Relaxed surfaces of Rb2InScF6 (Fm-3m)

Miller indices refer to the conventional cell with roughly a = 9.1 Å. A slab's termination, or an adsorbate's site, needn't be the most stable one. Unless it was free, the lattice is the bulk crystal's, which may come from another functional.

A (111) slab (36 F, 6 In, 12 Rb and 6 Sc atoms), relaxed in r2SCAN with the first 22 atoms held:
60
Lattice="6.4864 0 0 0 11.2348 0 0 0 31.7884" pbc="T T F"
In 0 3.745 13.246
In 3.243 9.362 13.246
Rb 3.243 1.872 14.57
Rb 0 7.49 14.57
F 0 1.644 14.732
F 1.82 4.796 14.732
F 4.667 4.796 14.732
F 3.243 7.261 14.732
F 1.424 10.413 14.732
F 5.063 10.413 14.732
Sc 0 0 15.894
Sc 3.243 5.617 15.894
F 1.424 0.822 17.056
F 5.063 0.822 17.056
F 3.243 3.974 17.056
F 1.82 6.439 17.056
F 4.667 6.439 17.056
F 0 9.591 17.056
Rb 0 3.745 17.218
Rb 3.243 9.362 17.218
In 3.243 1.872 18.542
In 0 7.49 18.542
In 0 0.117 8.259
Rb 3.243 8.833 9.335
F 1.542 1.326 9.417
F 4.944 1.326 9.417
Rb 0 3.998 9.517
F 1.452 6.767 9.544
F 5.035 6.767 9.544
F 0 9.43 9.759
F 3.243 3.589 10.041
Sc 3.243 1.703 10.639
Sc 0 7.543 10.648
F 3.243 10.963 10.937
F 0 5.827 11.725
Rb 3.243 5.762 11.764
F 1.422 8.194 11.95
F 5.065 8.194 11.95
F 1.888 2.031 12.083
F 4.598 2.031 12.083
Rb 0 11.164 12.131
Rb 0 0.071 19.658
F 1.888 9.204 19.705
F 4.598 9.204 19.705
F 1.422 3.041 19.838
F 5.065 3.041 19.838
Rb 3.243 5.472 20.024
F 0 5.407 20.064
F 3.243 0.272 20.852
Sc 0 3.692 21.14
Sc 3.243 9.532 21.15
F 3.243 7.645 21.748
F 0 1.805 22.029
F 1.452 4.468 22.244
F 5.035 4.468 22.244
Rb 0 7.237 22.272
F 1.542 9.908 22.371
F 4.944 9.908 22.371
Rb 3.243 2.402 22.453
In 0 11.118 23.529

A (111) slab (18 F, 3 In, 6 Rb and 3 Sc atoms), relaxed in r2SCAN with the first 10 atoms held:
30
Lattice="6.4864 0 0 -3.2432 5.6174 0 0 0 30.4644" pbc="T T F"
Rb 0 3.745 13.246
F 1.82 1.051 13.408
F 4.667 1.051 13.408
F 3.243 3.516 13.408
Sc 3.243 1.872 14.57
F 3.243 0.229 15.732
F 1.82 2.694 15.732
F 4.667 2.694 15.732
Rb 0 0 15.894
In 0 3.745 17.218
Rb 0 0 8.06
F -1.474 2.894 8.338
F 1.474 2.894 8.338
F 0 5.446 8.338
Sc 0 3.745 9.316
Rb 3.243 1.872 10.22
F 0 2.105 10.622
F -1.42 4.565 10.622
F 1.42 4.565 10.622
In 0 0 11.788
Rb 3.243 1.872 18.311
F 0 1.627 18.956
F -1.834 4.804 18.956
F 1.834 4.804 18.956
Sc 0 0 20.103
Rb 0 3.745 20.868
F 1.552 0.896 21.166
F 4.934 0.896 21.166
F 3.243 3.825 21.166
In 3.243 1.872 22.554

A (110) slab (24 F, 4 In, 8 Rb and 4 Sc atoms), relaxed in r2SCAN with the first 16 atoms held:
40
Lattice="6.4864 0 0 0 9.1732 0 0 0 28.4766" pbc="T T F"
In 0 0 12.617
Rb 3.243 2.293 12.617
F 0 2.573 12.617
Sc 0 4.587 12.617
F 0 6.6 12.617
Rb 3.243 6.88 12.617
F 1.424 4.587 14.04
F 5.063 4.587 14.04
F 1.82 0 14.436
F 4.667 0 14.436
Sc 3.243 0 15.86
F 3.243 2.013 15.86
Rb 0 2.293 15.86
In 3.243 4.587 15.86
Rb 0 6.88 15.86
F 3.243 7.16 15.86
F 1.661 0 8.352
F 4.826 0 8.352
Sc 3.243 0 9.512
Rb 0 1.922 9.497
In 3.243 4.587 9.451
Rb 0 7.251 9.497
F 3.243 2.06 9.76
F 3.243 7.113 9.76
F 1.881 0 11.043
F 4.606 0 11.043
F 1.51 4.587 11.15
F 4.976 4.587 11.15
F 1.733 0 17.326
F 4.753 0 17.326
F 1.362 4.587 17.434
F 5.124 4.587 17.434
F 0 2.527 18.716
F 0 6.647 18.716
In 0 0 19.026
Rb 3.243 2.665 18.98
Sc 0 4.587 18.965
Rb 3.243 6.509 18.98
F 1.582 4.587 20.124
F 4.904 4.587 20.124
